Relaxed surfaces of GdGa (Cmcm)

Miller indices refer to the conventional cell with roughly a = 4.3 Å, b = 11.0 Å, c = 4.1 Å. A slab's termination, or an adsorbate's site, needn't be the most stable one. Unless it was free, the lattice is the bulk crystal's, which may come from another functional.

A (010) slab (6 Ga and 6 Gd atoms, net moment 45.2 μB), relaxed in r2SCAN:
12
Lattice="4.1374 0 0 0 4.2522 0 0 0 29.675" pbc="T T F"
Gd 1.034 0 7.832
Ga 3.103 2.126 8.478
Ga 1.034 2.126 10.066
Gd 3.103 0 10.89
Gd 1.034 2.126 13.239
Ga 3.103 0 14.063
Ga 1.034 0 15.612
Gd 3.103 2.126 16.436
Gd 1.034 0 18.785
Ga 3.103 2.126 19.609
Ga 1.034 2.126 21.197
Gd 3.103 0 21.843

A (111) slab (8 Ga and 8 Gd atoms, net moment 61.8 μB), relaxed in r2SCAN:
16
Lattice="5.9414 0 0 1.5216 5.7344 0 0 0 25.0078" pbc="T T F"
Ga 5.942 0.697 7.792
Gd 1.5 3.389 8.006
Ga 4.491 2.603 8.608
Gd 4.503 5.702 8.564
Ga 5.944 3.709 10.538
Gd 5.935 0.646 10.824
Gd 2.972 2.892 11.355
Ga 4.466 5.558 11.581
Ga 4.374 0.884 13.427
Gd 5.867 3.55 13.652
Gd 1.383 0.062 14.184
Ga 2.896 2.733 14.469
Gd 4.337 0.74 16.444
Ga 4.349 3.838 16.4
Gd 1.398 3.053 17.002
Ga 1.376 0.01 17.216
